Relaxed structures from a DFT study of As on Ga's site near the interface of Al2O3 on As-terminated In0.5Ga0.5As(001)

They can include metastable forms and reference structures, such as a clean host or a free molecule. Learned potentials proposed many of the starting structures, and made any amorphous part.

A periodic cell (Al58As57Ga23H4In24O81), relaxed in r2SCAN:
247
Lattice="11.849 0 0 0 11.7451 0 -0.5169 -0.4714 31.2563" pbc="T T T"
As 4.136 4.664 0.205
As 7.885 2.059 0.254
As 8.054 7.717 0.27
As 10.645 4.793 0.401
H 5.227 5.715 0.387
As 2.034 1.403 0.463
As 0.65 6.475 0.506
As 3.366 9.108 0.521
As 9.548 9.651 0.668
As 1.604 10.765 0.864
In -0.015 2.728 1.586
In 5.75 8.795 1.645
Ga 8.47 -0.007 1.725
In 5.644 2.882 1.815
Ga 2.611 5.67 1.896
Ga 8.964 5.884 1.851
In 11.562 8.477 1.988
As 4.042 1.247 3.072
As 10.092 1.356 3.064
As 7.384 4.385 3.11
As 4.203 7.16 3.167
As 1.362 10.081 3.242
As 1.434 4.106 3.347
As 7.241 10.226 3.272
As 10.035 7.174 3.588
In 11.638 -0.071 4.647
Ga 8.736 2.856 4.576
In 5.682 0.066 4.696
Ga 2.966 2.748 4.692
In 5.768 5.731 4.705
Ga 2.922 8.675 4.659
In -0.079 5.652 4.82
Ga 8.652 8.773 4.796
As 1.471 1.324 6.125
As 7.415 1.399 6.127
As 10.063 4.235 6.183
As 4.204 4.263 6.203
As 1.499 7.252 6.152
As 7.301 7.251 6.199
As 4.185 10.196 6.152
As 10.097 10.205 6.184
Ga 8.742 -0.067 7.623
In 11.717 2.776 7.615
Ga 2.828 5.757 7.617
Ga 8.703 5.764 7.617
In 11.703 8.686 7.628
Ga 2.78 11.597 7.629
In 5.809 2.808 7.658
In 5.734 8.73 7.678
As 4.176 1.323 9.094
As 10.107 1.349 9.104
As 1.44 4.298 9.068
As 7.363 4.317 9.125
As 4.154 7.209 9.104
As 10.076 7.225 9.088
As 1.437 10.148 9.123
As 7.377 10.208 9.092
Ga 2.812 2.827 10.526
Ga 8.753 2.838 10.539
In -0.159 -0.118 10.581
In 5.784 -0.11 10.607
In 11.652 5.72 10.551
In 5.727 5.757 10.599
Ga 2.79 8.644 10.57
Ga 8.723 8.728 10.563
As 1.421 1.41 12.002
As 7.392 1.425 12.032
As 1.383 7.186 12.019
As 7.334 7.251 12.019
As 4.209 10.075 12.004
As 10.102 4.23 12.063
As 4.145 4.257 12.069
As 10.102 10.178 12.06
Ga 2.818 -0.135 13.312
Ga 8.68 5.732 13.415
Ga 8.782 -0.004 13.49
Ga 2.691 5.687 13.492
In -0.168 8.667 13.526
In -0.141 2.808 13.612
In 5.814 2.857 13.566
In 5.775 8.659 13.608
As 4.158 1.264 14.801
As 1.45 10.269 14.825
As 4.027 7.131 14.942
As 9.988 7.155 14.89
As 7.436 10.289 14.902
As 7.336 4.438 15.062
As 10.147 1.357 15.151
As 1.408 4.266 15.154
Ga 8.804 8.799 16.329
Ga 2.866 8.872 16.282
In 5.643 -0.189 16.374
Ga 2.797 2.537 16.418
Ga 8.714 2.945 16.466
In 11.542 5.797 16.498
In -0.072 -0.219 16.623
In 5.533 5.732 16.585
As 0.775 7.987 17.512
As 6.6 7.986 17.514
H 8.438 0.342 17.735
As 2.135 0.6 17.797
As 7.331 1.38 17.762
As 4.572 3.524 17.769
As 10.664 9.479 17.943
As 4.688 9.616 17.874
As 9.988 4.518 18.244
H 1.107 7.702 18.964
Al 3.001 3.962 19.434
O 9.596 -0.243 19.743
O 1.397 4.67 19.743
O 6.875 5.899 19.821
Al -0.174 3.748 19.857
Al 6.916 7.848 19.907
O -0.009 1.961 19.967
Al 8.631 5.714 19.971
Al 1.571 1.063 20.089
Al 7.461 1.752 20.188
O 6.935 9.618 20.196
O 4.504 0.368 20.316
O 8.769 7.489 20.4
Al 10.396 1.049 20.499
O 9.131 2.335 20.521
Al 8.321 10.675 20.523
O 3.811 5.173 20.558
Al 5.609 10.826 20.602
O 2.735 2.516 20.665
O 6.097 2.809 20.702
Al 4.497 1.982 20.754
O 7.112 0.175 20.94
Al 5.469 5.75 20.87
Al 2.118 5.853 21.03
O 5.447 7.518 21.077
O 1.143 -0.113 21.292
O 2.622 7.531 21.398
O 11.136 3.871 21.583
O 8.735 4.964 21.602
O 0.371 6.404 21.579
Al 9.84 8.252 21.657
O -0.315 8.907 21.847
O 9.121 9.877 21.885
Al 9.329 3.328 22.012
Al 4.137 8.322 21.996
O 4.722 10.04 22.002
O 10.499 0.732 22.278
O 6.234 5.138 22.401
Al 1.069 7.859 22.383
Al 0.645 10.412 22.379
O 4.412 2.665 22.493
Al 6.176 3.338 22.457
O 1.969 4.773 22.489
O 7.789 2.554 22.642
Al 0.168 5.006 22.613
Al 2.702 3.204 22.709
Al 7.92 5.907 22.918
O 9.291 7.168 22.987
O 1.918 9.398 23.043
Al 9.731 10.852 23.227
Al 11.406 1.845 23.33
O 1.234 2.424 23.291
Al 4.783 10.978 23.567
O 5.882 0.745 23.744
O 10.09 2.994 23.669
O 4.101 7.716 23.702
O 11.409 10.735 23.837
O 8.466 0.032 24.014
Al 7.46 1.487 24.016
O 3.523 0.513 24.102
O 1.234 7.272 24.072
O 7.09 7.077 24.206
O 6.114 3.147 24.307
O 11.419 5.173 24.297
Al 4.624 1.944 24.42
O 8.306 4.859 24.384
O 6.124 10.007 24.361
Al 2.58 8.547 24.549
O 9.052 9.45 24.528
O 3.217 3.307 24.596
Al 8.804 7.727 24.617
Al 5.397 7.183 24.763
O 3.75 9.966 24.842
Al 9.948 4.286 24.895
O -0.037 1.411 25.012
Al 7.703 10.454 24.957
Al 6.68 4.614 25.112
Al 1.521 2.408 25.184
O 5.124 5.479 25.257
Al 0.819 6.043 25.304
Al -0.142 -0.271 25.412
Al 3.01 -0.294 25.662
O 7.878 1.654 25.819
Al 3.607 4.618 25.791
O 2.488 5.908 25.921
O 9.545 6.979 25.965
Al 5.308 9.843 25.979
O 1.336 10.772 26.001
O 0.97 3.729 26.193
O 2.453 1.318 26.251
O 4.927 1.977 26.251
O 5.322 8.083 26.296
O 2.218 8.438 26.303
O 9.848 3.449 26.447
O 10.314 0.043 26.502
Al 9.505 1.663 26.612
O 7.098 10.251 26.594
Al 6.538 2.316 26.779
O 6.816 4.077 26.758
O 0.289 6.696 26.872
O 4.411 11.116 26.859
Al 10.589 7.537 27.232
O 11.134 9.25 27.268
Al 1.12 9.533 27.335
O 3.496 3.863 27.436
Al 3.485 2.046 27.513
Al 2.132 6.963 27.454
Al 1.09 3.676 27.94
Al 5.21 7.597 28.025
Al 10.597 10.816 28.008
O 3.827 6.522 28.238
Al 9.681 3.703 28.308
Al 7.664 10.017 28.266
O 9.35 1.933 28.38
O 6.862 2.018 28.45
Al 6.749 4.826 28.354
O 6.587 6.563 28.408
O 8.375 8.465 28.396
O 0.4 11.131 28.502
O 1.82 2.137 28.556
O 1.738 8.415 28.632
Al 4.732 11.22 28.625
O 11.345 4.105 28.665
O 1.668 5.303 28.681
O 9.022 11.113 28.737
O 8.456 4.904 28.771
O 10.335 6.755 28.827
O 4.706 9.135 28.757
O 4.412 1.33 28.887
Al 3.608 4.888 28.976
O 6.516 11.169 29.01
Al 8.425 6.853 29.096
O 2.958 10.989 29.134
Al 7.967 0.806 29.228
O 5.401 4.092 29.21
Al 1.574 0.471 29.328
Al -0.099 5.727 29.357
Al 3.054 9.225 29.515
Al 5.616 2.346 29.726
H 9.53 9.347 30.511

A periodic cell (Al58As57Ga23H4In24O81, charge +2), relaxed in HSE06:
247
Lattice="11.849 0 0 0 11.7451 0 -0.5169 -0.4714 31.2563" pbc="T T T"
As 7.982 2.073 0.214
As 4.141 4.682 0.171
As 1.083 0.719 0.314
As 10.648 4.788 0.318
As 0.645 6.463 0.289
As 8.095 7.718 0.263
H 5.222 5.731 0.384
As 4.551 10.58 0.416
As 9.557 9.683 0.596
In 11.779 2.793 1.621
In 5.773 2.965 1.577
Ga 8.502 -0.003 1.705
In 11.68 8.545 1.703
In 5.859 8.673 1.684
As 2.809 11.587 1.743
Ga 2.55 5.69 1.769
Ga 9.049 5.924 1.827
As 4.205 1.4 3.126
As 10.076 1.375 3.071
As 7.404 4.419 3.075
As 4.116 7.203 3.05
As 1.431 10.088 3.173
As 7.328 10.176 3.249
As 1.422 4.157 3.285
As 10.202 7.307 3.469
Ga 8.711 2.851 4.568
In 5.742 5.783 4.605
In 11.634 11.673 4.616
Ga 2.826 2.809 4.742
Ga 2.881 8.649 4.662
In 5.74 11.62 4.716
In 11.736 5.676 4.787
Ga 8.735 8.773 4.778
As 1.437 1.308 6.117
As 7.358 1.403 6.082
As 10.045 4.244 6.141
As 4.225 4.282 6.127
As 1.481 7.227 6.137
As 7.312 7.253 6.115
As 4.148 10.154 6.148
As 10.137 10.205 6.176
Ga 8.726 -0.069 7.592
In 5.786 2.817 7.646
In 11.684 2.795 7.609
Ga 2.825 5.746 7.603
Ga 8.683 5.765 7.592
In 11.713 8.68 7.643
Ga 2.78 11.604 7.644
In 5.758 8.701 7.655
As 1.429 4.295 9.041
As 4.173 1.332 9.078
As 10.088 1.348 9.072
As 7.345 4.319 9.095
As 4.163 7.198 9.072
As 10.064 7.218 9.059
As 1.434 10.151 9.114
As 7.368 10.204 9.058
Ga 2.795 2.827 10.527
Ga 8.735 2.837 10.529
In 11.641 5.721 10.542
In 5.783 -0.114 10.595
In 11.669 -0.118 10.573
In 5.718 5.751 10.598
Ga 2.796 8.638 10.562
Ga 8.715 8.723 10.554
As 1.399 1.408 11.986
As 7.375 1.421 12.017
As 10.095 4.227 12.041
As 1.375 7.185 11.998
As 7.32 7.249 12.003
As 4.213 10.073 11.986
As 10.092 10.171 12.044
As 4.139 4.251 12.055
Ga 2.81 -0.137 13.3
Ga 8.667 5.726 13.409
Ga 8.769 -0.01 13.489
Ga 2.682 5.684 13.489
In -0.177 8.662 13.52
In -0.159 2.806 13.608
In 5.801 2.849 13.568
In 5.768 8.654 13.607
As 4.142 1.263 14.798
As 1.441 10.265 14.808
As 4.024 7.129 14.931
As 9.982 7.15 14.878
As 7.414 10.283 14.897
As 10.138 1.351 15.141
As 1.386 4.266 15.141
As 7.319 4.432 15.055
Ga 8.79 8.792 16.319
Ga 2.854 8.87 16.274
In 5.625 -0.19 16.373
Ga 2.773 2.54 16.418
Ga 8.706 2.943 16.471
In 11.526 5.795 16.499
In -0.073 -0.22 16.606
In 5.517 5.728 16.586
As 0.752 7.992 17.487
As 6.58 7.981 17.515
H 8.428 0.33 17.722
As 2.136 0.581 17.789
As 7.32 1.367 17.753
As 4.554 3.519 17.771
As 10.656 9.485 17.913
As 4.681 9.608 17.859
As 9.99 4.498 18.245
H 1.09 7.715 18.938
Al 2.989 3.958 19.456
O 9.564 -0.259 19.742
O 1.384 4.654 19.779
O 6.856 5.899 19.841
Al -0.177 3.716 19.877
Al 6.892 7.834 19.92
O -0.014 1.926 19.98
Al 8.615 5.705 19.968
Al 1.561 1.016 20.097
Al 7.449 1.726 20.182
O 6.907 9.598 20.218
O 4.478 0.336 20.324
O 8.76 7.476 20.398
Al 10.378 1.024 20.495
O 9.119 2.314 20.516
Al 8.296 10.657 20.528
O 3.796 5.159 20.587
Al 5.585 10.803 20.623
O 2.731 2.496 20.692
O 6.082 2.782 20.702
Al 4.491 1.95 20.753
O 7.086 0.155 20.94
Al 5.452 5.741 20.891
Al 2.099 5.831 21.077
O 5.422 7.502 21.111
O 1.146 -0.165 21.302
O 2.594 7.501 21.475
O 11.134 3.834 21.605
O 8.729 4.937 21.591
O 0.36 6.365 21.657
Al 9.825 8.234 21.66
O -0.328 8.86 21.901
O 9.121 9.863 21.878
Al 9.32 3.301 22.004
Al 4.111 8.296 22.042
O 4.685 10.02 22.024
O 10.492 0.709 22.274
O 6.23 5.111 22.414
Al 0.644 10.365 22.392
O 4.414 2.621 22.505
Al 6.169 3.309 22.453
O 1.968 4.733 22.519
Al 1.042 7.804 22.489
O 7.777 2.529 22.635
Al 2.697 3.158 22.669
Al 0.171 4.95 22.656
Al 7.917 5.874 22.904
O 9.25 7.147 22.976
O 1.877 9.347 23.125
Al 9.737 10.841 23.213
Al 11.407 1.818 23.324
O 1.237 2.39 23.291
Al 4.759 10.95 23.584
O 10.079 2.955 23.663
O 5.876 0.712 23.768
O 4.076 7.706 23.756
O 11.409 10.741 23.842
O 8.452 -0.005 23.994
Al 7.46 1.453 23.997
O 3.518 0.487 24.13
O 1.204 7.224 24.203
O 6.11 3.131 24.314
O 11.423 5.121 24.346
O 7.08 7.014 24.257
Al 4.622 1.922 24.412
O 8.311 4.833 24.367
O 6.096 9.96 24.356
O 9.032 9.417 24.521
O 3.215 3.285 24.599
Al 8.796 7.697 24.607
Al 2.55 8.517 24.629
Al 5.385 7.175 24.793
Al 9.933 4.246 24.873
O 3.728 9.941 24.892
Al 7.681 10.421 24.919
O -0.03 1.422 25.028
Al 6.666 4.635 25.067
Al 1.541 2.409 25.168
O 5.099 5.467 25.259
Al -0.117 -0.271 25.407
Al 0.824 5.927 25.422
Al 3.009 -0.305 25.69
O 7.901 1.647 25.787
Al 3.598 4.598 25.785
O 9.599 6.98 25.935
O 2.516 5.921 26.006
Al 5.302 9.836 25.983
O 1.339 10.761 26.033
O 4.933 1.956 26.248
O 1.028 3.775 26.178
O 2.442 1.317 26.272
O 5.32 8.079 26.331
O 9.859 3.43 26.432
O 2.192 8.436 26.412
O 10.318 0.028 26.473
Al 9.522 1.651 26.577
O 7.089 10.255 26.566
Al 6.555 2.333 26.703
O 6.817 4.092 26.719
O 4.435 11.12 26.871
O 0.288 6.598 27.086
Al 10.563 7.566 27.227
O 11.165 9.232 27.302
O 3.519 3.827 27.433
Al 1.147 9.575 27.435
Al 3.523 2.016 27.495
Al 2.212 6.977 27.522
Al 1.142 3.654 27.936
Al 10.581 10.807 27.965
Al 5.236 7.606 28.053
Al 7.652 10.028 28.225
Al 9.7 3.695 28.277
Al 6.767 4.809 28.321
O 3.868 6.526 28.305
O 9.373 1.919 28.356
O 6.881 2.02 28.382
O 6.599 6.545 28.42
O 8.33 8.471 28.377
O 0.363 11.138 28.481
O 1.821 2.121 28.595
O 11.371 4.128 28.586
Al 4.744 11.224 28.633
O 8.465 4.885 28.747
O 1.755 5.247 28.686
O 9.02 11.106 28.7
O 10.267 6.782 28.802
O 1.787 8.419 28.782
O 4.708 9.138 28.797
O 4.419 1.321 28.91
Al 3.642 4.859 28.946
Al -0.048 5.819 29.034
O 2.88 11.005 28.979
O 6.533 11.191 28.989
Al 8.404 6.85 29.051
Al 7.982 0.807 29.15
O 5.428 4.078 29.203
Al 1.549 0.462 29.282
Al 3.083 9.317 29.583
Al 5.666 2.334 29.653
H 9.396 9.419 30.407

A periodic cell (Al58As57Ga23H4In24O81, charge +2), relaxed in HSE06:
247
Lattice="11.849 0 0 0 11.7451 0 -0.5169 -0.4714 31.2563" pbc="T T T"
As 7.978 2.08 0.199
As 4.15 4.701 0.166
As 8.111 7.764 0.25
As 1.002 0.763 0.306
As 10.649 4.805 0.304
As 0.663 6.473 0.275
H 5.238 5.741 0.386
As 9.592 9.709 0.612
As 3.462 9.426 0.745
In 11.747 2.819 1.637
In 5.751 2.968 1.577
In 5.845 8.693 1.639
Ga 8.514 0.019 1.703
In 11.71 8.534 1.718
As 2.657 11.516 1.731
Ga 2.561 5.712 1.781
Ga 9.044 5.921 1.812
As 4.158 1.344 3.054
As 10.057 1.388 3.094
As 7.391 4.412 3.077
As 4.162 7.151 3.107
As 7.282 10.205 3.205
As 1.415 4.165 3.279
As 1.332 10.109 3.269
As 10.177 7.307 3.457
Ga 8.683 2.848 4.578
In 11.562 -0.062 4.683
Ga 2.79 2.775 4.72
In 5.727 5.719 4.656
Ga 2.868 8.631 4.652
Ga 8.682 8.751 4.75
In 5.691 11.626 4.7
In 11.712 5.671 4.781
As 1.41 1.306 6.135
As 7.322 1.391 6.079
As 4.189 4.222 6.144
As 10.026 4.242 6.144
As 1.457 7.219 6.134
As 7.287 7.238 6.123
As 4.124 10.145 6.146
As 10.061 10.18 6.185
Ga 8.678 -0.081 7.602
In 11.662 2.799 7.621
Ga 2.798 5.727 7.596
Ga 8.668 5.762 7.598
In 11.679 8.671 7.634
Ga 2.759 11.593 7.646
In 5.764 2.788 7.667
In 5.734 8.694 7.655
As 4.148 1.312 9.096
As 10.061 1.337 9.067
As 1.408 4.291 9.053
As 7.324 4.311 9.095
As 4.14 7.183 9.065
As 10.045 7.211 9.069
As 1.404 10.14 9.108
As 7.334 10.193 9.074
Ga 2.776 2.82 10.534
Ga 8.716 2.83 10.527
In 5.758 -0.127 10.614
In 11.648 -0.123 10.57
In 5.699 5.745 10.596
In 11.623 5.718 10.552
Ga 2.772 8.627 10.555
Ga 8.694 8.717 10.56
As 1.379 1.399 11.987
As 7.359 1.416 12.019
As 10.077 4.218 12.042
As 1.359 7.181 12.004
As 7.3 7.241 12.005
As 4.186 10.057 11.991
As 10.075 10.167 12.046
As 4.124 4.246 12.059
Ga 2.792 -0.144 13.303
Ga 8.653 5.721 13.407
Ga 8.754 -0.013 13.49
Ga 2.669 5.681 13.491
In -0.191 8.662 13.523
In -0.172 2.803 13.609
In 5.79 2.846 13.569
In 5.749 8.648 13.61
As 4.131 1.259 14.796
As 1.426 10.262 14.815
As 4.008 7.125 14.938
As 9.968 7.146 14.875
As 7.397 10.281 14.896
As 10.126 1.348 15.141
As 1.374 4.264 15.142
As 7.309 4.43 15.057
Ga 8.776 8.79 16.314
Ga 2.842 8.87 16.28
In 5.612 -0.191 16.376
Ga 2.766 2.539 16.416
Ga 8.699 2.942 16.47
In 11.516 5.797 16.496
In -0.087 -0.22 16.61
In 5.508 5.726 16.587
As 0.737 7.993 17.489
As 6.569 7.98 17.512
H 8.422 0.33 17.72
As 2.127 0.583 17.784
As 7.315 1.368 17.755
As 4.553 3.515 17.766
As 10.638 9.484 17.909
As 4.672 9.608 17.864
As 9.99 4.504 18.249
H 1.066 7.71 18.941
Al 2.997 3.966 19.454
O 9.58 -0.24 19.739
O 1.395 4.667 19.781
O 6.862 5.905 19.841
Al -0.172 3.743 19.888
Al 6.897 7.843 19.913
O -0.009 1.955 19.976
Al 8.62 5.713 19.966
Al 1.566 1.046 20.086
Al 7.462 1.739 20.182
O 6.918 9.611 20.199
O 4.494 0.352 20.319
O 8.763 7.485 20.391
Al 10.391 1.043 20.493
O 9.13 2.33 20.524
Al 8.308 10.669 20.51
O 3.809 5.165 20.582
Al 5.6 10.818 20.613
O 2.742 2.507 20.683
O 6.098 2.793 20.707
Al 4.502 1.965 20.751
O 7.102 0.166 20.937
Al 5.461 5.75 20.891
Al 2.114 5.835 21.076
O 5.432 7.512 21.109
O 1.129 -0.132 21.284
O 2.603 7.513 21.444
O 11.154 3.848 21.623
O 8.741 4.946 21.589
O 0.374 6.365 21.661
Al 9.819 8.246 21.653
O -0.326 8.874 21.852
O 9.119 9.875 21.871
Al 9.337 3.316 22.017
Al 4.114 8.317 22.021
O 4.706 10.035 22.016
O 10.496 0.725 22.276
O 6.24 5.12 22.418
Al 1.046 7.835 22.431
Al 0.638 10.384 22.357
O 4.424 2.636 22.504
Al 6.182 3.316 22.459
O 2 4.758 22.532
O 7.795 2.545 22.647
Al 2.714 3.177 22.692
Al 0.203 4.957 22.684
Al 7.926 5.871 22.904
O 9.233 7.163 22.973
O 1.907 9.385 23.053
Al 9.74 10.864 23.191
Al 11.425 1.84 23.31
O 1.246 2.42 23.286
Al 4.777 10.972 23.571
O 10.106 2.979 23.68
O 4.069 7.723 23.737
O 5.894 0.731 23.756
O 11.4 10.708 23.817
O 8.466 0 24.003
Al 7.48 1.465 24.002
O 3.535 0.499 24.13
O 1.161 7.326 24.164
O 6.115 3.154 24.32
O 7.066 6.986 24.295
Al 4.639 1.933 24.416
O 8.323 4.842 24.369
O -0.404 5.157 24.377
O 6.103 9.98 24.36
O 9.03 9.409 24.523
O 3.218 3.266 24.607
Al 8.797 7.691 24.617
Al 2.55 8.565 24.576
Al 5.358 7.178 24.794
Al 9.948 4.269 24.895
O 3.744 9.956 24.872
Al 7.693 10.421 24.916
O 0.004 1.373 24.978
Al 6.651 4.681 25.055
Al 1.553 2.361 25.186
O 5.05 5.477 25.254
Al -0.117 -0.301 25.377
Al 0.73 6.137 25.419
Al 3.019 -0.312 25.682
O 7.928 1.666 25.785
Al 3.54 4.603 25.778
O 9.642 6.99 25.93
O 2.407 5.887 25.98
Al 5.307 9.837 25.979
O 1.349 10.724 25.98
O 4.965 1.926 26.243
O 2.467 1.276 26.3
O 1.019 3.62 26.256
O 5.309 8.087 26.334
O 2.198 8.401 26.345
O 10.369 0.064 26.494
O 9.858 3.453 26.453
Al 9.545 1.674 26.586
O 7.108 10.236 26.567
Al 6.576 2.361 26.691
O 6.809 4.129 26.708
O 4.401 11.065 26.912
O 0.25 6.67 27.139
Al 10.373 7.688 27.336
O 11.165 9.282 27.316
O 3.559 3.825 27.416
Al 1.145 9.524 27.366
Al 3.557 2.014 27.495
Al 2.207 6.968 27.5
Al 1.139 3.601 27.98
Al 10.682 10.878 27.998
Al 5.221 7.617 28.058
O 8.544 8.43 28.223
Al 7.758 9.997 28.19
Al 9.708 3.704 28.304
Al 6.767 4.854 28.304
O 3.872 6.512 28.262
O 9.411 1.917 28.371
O 6.928 2.017 28.361
O 6.623 6.603 28.428
O 0.506 11.136 28.464
O -0.47 4.127 28.615
Al 4.804 11.211 28.649
O 1.9 2.107 28.658
O 8.458 4.896 28.75
O 1.768 5.231 28.67
O 1.834 8.448 28.702
O 9.088 11.099 28.707
O 4.495 1.323 28.883
Al 3.644 4.85 28.929
O 10.266 6.761 28.863
O 4.734 9.129 28.855
Al -0.028 5.839 28.968
O 6.604 11.136 28.983
Al 8.018 0.796 29.147
Al 8.427 6.84 29.089
O 5.454 4.096 29.194
O 3.052 11.043 29.293
Al 1.641 0.453 29.364
Al 5.717 2.355 29.632
Al 3.1 9.285 29.618
H 9.44 9.464 30.427

A periodic cell (Al58As57Ga23H4In24O81, charge +1, net moment 1 μB), relaxed in HSE06:
247
Lattice="11.849 0 0 0 11.7451 0 -0.5169 -0.4714 31.2563" pbc="T T T"
As 7.945 2.078 0.22
As 4.165 4.745 0.2
As 0.898 0.649 0.257
As 8.104 7.733 0.273
As 10.665 4.813 0.398
H 5.258 5.788 0.375
As 0.673 6.481 0.459
As 3.361 9.184 0.62
As 9.563 9.704 0.622
In 11.811 2.76 1.626
In 5.779 8.694 1.584
As 2.696 11.4 1.593
Ga 8.494 0.022 1.727
In 5.76 3.016 1.673
In 11.668 8.595 1.791
Ga 2.629 5.726 1.884
Ga 9.038 5.949 1.866
As 10.066 1.398 3.103
As 4.18 1.454 3.119
As 7.423 4.451 3.121
As 4.205 7.177 3.189
As 1.374 10.129 3.243
As 7.224 10.209 3.194
As 1.433 4.149 3.313
As 10.17 7.328 3.505
Ga 8.713 2.869 4.598
In 5.696 -0.025 4.686
In 11.619 -0.038 4.663
In 5.767 5.747 4.716
Ga 2.875 8.671 4.672
Ga 2.878 2.827 4.758
In 11.739 5.689 4.787
Ga 8.668 8.798 4.754
As 1.446 1.344 6.141
As 7.358 1.409 6.107
As 4.152 10.197 6.146
As 4.211 4.286 6.216
As 10.053 4.269 6.167
As 1.473 7.246 6.155
As 7.316 7.279 6.166
As 10.085 10.224 6.174
Ga 8.716 -0.05 7.612
In 11.695 2.819 7.622
Ga 2.818 5.779 7.633
Ga 8.697 5.792 7.617
In 11.684 8.701 7.625
Ga 2.775 11.621 7.646
In 5.79 2.809 7.679
In 5.743 8.744 7.66
As 4.166 1.336 9.109
As 10.091 1.369 9.086
As 1.427 4.319 9.072
As 7.349 4.336 9.112
As 4.161 7.234 9.093
As 10.07 7.243 9.089
As 1.418 10.164 9.112
As 7.362 10.224 9.085
Ga 2.796 2.846 10.54
Ga 8.74 2.856 10.537
In 5.779 -0.1 10.616
In 11.671 -0.1 10.574
In 11.642 5.742 10.56
In 5.719 5.773 10.598
Ga 2.784 8.664 10.566
Ga 8.712 8.744 10.568
As 1.399 1.422 11.998
As 7.38 1.44 12.029
As 1.376 7.206 12.015
As 7.32 7.264 12.016
As 4.205 10.088 12.002
As 10.096 4.245 12.057
As 4.143 4.274 12.067
As 10.095 10.193 12.057
Ga 2.809 -0.12 13.31
Ga 8.669 5.743 13.415
Ga 8.772 0.009 13.495
Ga 2.685 5.705 13.495
In -0.176 8.683 13.528
In -0.156 2.821 13.613
In 5.806 2.869 13.569
In 5.765 8.67 13.612
As 4.15 1.279 14.799
As 1.445 10.28 14.822
As 4.024 7.148 14.944
As 9.984 7.168 14.885
As 7.416 10.3 14.902
As 10.141 1.369 15.149
As 1.391 4.284 15.146
As 7.324 4.449 15.062
Ga 8.795 8.812 16.321
Ga 2.857 8.887 16.289
In 5.629 -0.173 16.377
Ga 2.785 2.56 16.412
Ga 8.711 2.96 16.473
In 11.532 5.812 16.498
In -0.071 -0.203 16.61
In 5.52 5.741 16.585
As 0.753 8.008 17.497
As 6.586 7.992 17.512
H 8.433 0.347 17.725
As 2.141 0.603 17.781
As 7.325 1.385 17.756
As 4.576 3.526 17.758
As 10.658 9.502 17.919
As 4.695 9.623 17.87
As 9.998 4.513 18.243
H 1.083 7.721 18.947
Al 3.008 3.94 19.444
O 9.578 -0.245 19.74
O 1.407 4.647 19.757
O 6.875 5.891 19.826
Al -0.167 3.73 19.865
Al 6.91 7.834 19.908
O -0.013 1.943 19.964
Al 8.63 5.705 19.972
Al 1.564 1.04 20.082
Al 7.456 1.735 20.185
O 6.928 9.601 20.201
O 4.49 0.339 20.326
O 8.769 7.477 20.395
Al 10.388 1.038 20.496
O 9.124 2.326 20.519
Al 8.31 10.664 20.516
O 3.818 5.149 20.569
Al 5.601 10.804 20.603
O 2.742 2.492 20.678
O 6.086 2.781 20.71
Al 4.495 1.947 20.772
O 7.099 0.158 20.931
Al 5.472 5.734 20.875
Al 2.129 5.823 21.049
O 5.445 7.498 21.088
O 1.119 -0.139 21.274
O 2.626 7.504 21.409
O 11.145 3.844 21.593
O 8.741 4.946 21.598
O 0.387 6.365 21.602
Al 9.823 8.239 21.66
O -0.323 8.868 21.842
O 9.121 9.867 21.875
Al 9.33 3.31 22.011
Al 4.135 8.302 22.005
O 4.72 10.02 22.011
O 10.488 0.725 22.276
O 6.239 5.112 22.405
Al 1.069 7.833 22.382
Al 0.631 10.38 22.356
O 4.415 2.634 22.509
Al 6.175 3.312 22.461
O 1.987 4.745 22.506
O 7.789 2.536 22.644
Al 0.19 4.965 22.63
Al 2.705 3.171 22.709
Al 7.919 5.874 22.914
O 9.249 7.157 22.983
O 1.913 9.381 23.027
Al 9.724 10.845 23.21
Al 11.411 1.832 23.317
O 1.238 2.404 23.294
Al 4.782 10.959 23.571
O 10.098 2.981 23.668
O 4.091 7.707 23.715
O 5.885 0.726 23.753
O 11.395 10.707 23.812
O 8.458 0.001 24.012
Al 7.466 1.463 24.008
O 3.529 0.492 24.119
O 1.223 7.28 24.084
O 6.114 3.136 24.318
O 11.442 5.148 24.319
O 7.07 7.008 24.255
Al 4.628 1.922 24.424
O 8.314 4.834 24.376
O 6.111 9.983 24.369
Al 2.568 8.548 24.544
O 9.027 9.415 24.527
O 3.212 3.266 24.609
Al 8.786 7.694 24.622
Al 5.37 7.161 24.786
O 3.749 9.949 24.849
Al 9.953 4.27 24.888
Al 7.692 10.427 24.948
O -0.029 1.377 24.992
Al 6.668 4.634 25.086
Al 1.53 2.362 25.192
O 5.087 5.456 25.262
Al 0.804 6.072 25.315
Al -0.136 -0.303 25.381
Al 3.009 -0.321 25.666
O 7.899 1.649 25.797
Al 3.579 4.58 25.795
O 2.458 5.868 25.939
O 1.339 10.72 25.945
O 9.568 6.955 25.952
Al 5.299 9.825 25.984
O 0.984 3.639 26.24
O 2.449 1.272 26.284
O 4.934 1.943 26.254
O 5.31 8.069 26.32
O 2.214 8.405 26.301
O 9.855 3.435 26.44
O 10.33 0.029 26.481
Al 9.524 1.649 26.588
O 7.088 10.237 26.589
Al 6.551 2.326 26.727
O 6.811 4.088 26.736
O 0.29 6.676 26.919
O 4.384 11.067 26.895
Al 10.576 7.525 27.236
O 11.137 9.223 27.261
Al 1.121 9.511 27.317
O 3.498 3.82 27.444
Al 3.504 2.003 27.518
Al 2.147 6.953 27.453
Al 1.105 3.612 27.972
Al 5.201 7.588 28.047
Al 10.623 10.8 27.974
O 3.825 6.501 28.243
Al 7.682 9.998 28.244
Al 9.685 3.688 28.285
Al 6.75 4.819 28.337
O 9.373 1.912 28.361
O 6.891 1.997 28.394
O 6.581 6.554 28.434
O 8.387 8.444 28.377
O 0.457 11.09 28.403
O 1.843 2.084 28.635
O 1.771 8.418 28.639
Al 4.751 11.191 28.648
O 11.348 4.074 28.669
O 1.685 5.246 28.697
O 9.044 11.094 28.702
O 8.455 4.887 28.757
O 10.326 6.732 28.824
O 4.699 9.117 28.808
O 4.445 1.306 28.894
Al 3.607 4.861 28.956
O 6.542 11.148 29.012
Al 8.426 6.835 29.086
Al 7.995 0.79 29.174
O 5.417 4.065 29.202
Al 1.563 0.412 29.345
Al -0.084 5.71 29.296
O 2.993 11.004 29.256
Al 3.05 9.23 29.565
Al 5.671 2.325 29.666
H 9.435 9.441 30.442
